BeMg4Te5 (I-4)

This crystal was derived from BeCd4Te5 (I-4; itself a constructed crystal) by replacing Cd by Mg.

How was it computed?
VASP relaxed the cell in PBEsol, with PBE PAW potentials (Be, Mg, Te), a 450 eV cutoff, Gaussian smearing of 0.02 eV. That geometry also served for the hybrid HSE06 (VASP). A copy was also relaxed with the machine-learned potential PET-MAD-S 1.6.

Computing times, on virtual CPUs of a shared Intel Xeon server
Method | k-points | One run
PBEsol (VASP) | 5×5×5 | 88 s on 1 CPU
r2SCAN (VASP) | 5×5×5 | 4.2 min on 2 CPUs
v2-sregTM (VASP) | 5×5×5 | 6.2 min on 1 CPU
HSE06 (VASP) | 3×3×3 | 1.7 min on 6 CPUs
DD-PBE0 (VASP) | 3×3×3 | 78 s on 6 CPUs
PET-MAD-S 1.6 | n/a | under 1 s on 1 CPU
One run is the wall time to compute the 10-atom cell from scratch, at fixed geometry with those k-points, plus any analysis of its bands, orbitals and charges, which differs between methods. One run of DD-PBE0 (VASP) leaves out the run for its permittivity.

Spin-orbit coupling is left out of the properties listed below, though the crystal holds Te.

Where are the atoms?
The crystal is tetragonal (I-4). Its primitive cell in JSON:
{"lattice_angstrom": [[-4.9458, 4.9458, 3.1479], [4.9458, -4.9458, 3.1479], [4.9458, 4.9458, -3.1479]], "species": ["Be", "Mg", "Mg", "Mg", "Mg", "Te", "Te", "Te", "Te", "Te"], "fractional": [[0.0, 0.0, 0.0], [0.6035, 0.7937, 0.3954], [0.792, 0.3965, 0.1902], [0.3982, 0.208, 0.6046], [0.2063, 0.6018, 0.8098], [0.75, 0.25, 0.5], [0.3106, 0.0383, 0.9043], [0.5937, 0.6894, 0.7277], [0.134, 0.4063, 0.0957], [0.9617, 0.866, 0.2723]]}

What is known of its stability?
At 0 K, PBEsol finds no imaginary vibration at the zone centre.

What does the calculation predict?
Property | Method and value
Band gap (eV) | PBEsol gives 2.45, HSE06 gives 3.33
Formation energy (eV/atom) | PBEsol gives −0.707, PET-MAD-S 1.6 gives −0.943
Volume per atom (Å³) | PBEsol gives 30.80, PET-MAD-S 1.6 gives 31.24
Mean static permittivity | PBEsol gives 8.3

In PBEsol the gap is direct; the valence edge is mainly Te p; the conduction edge is mainly Te s and Mg s.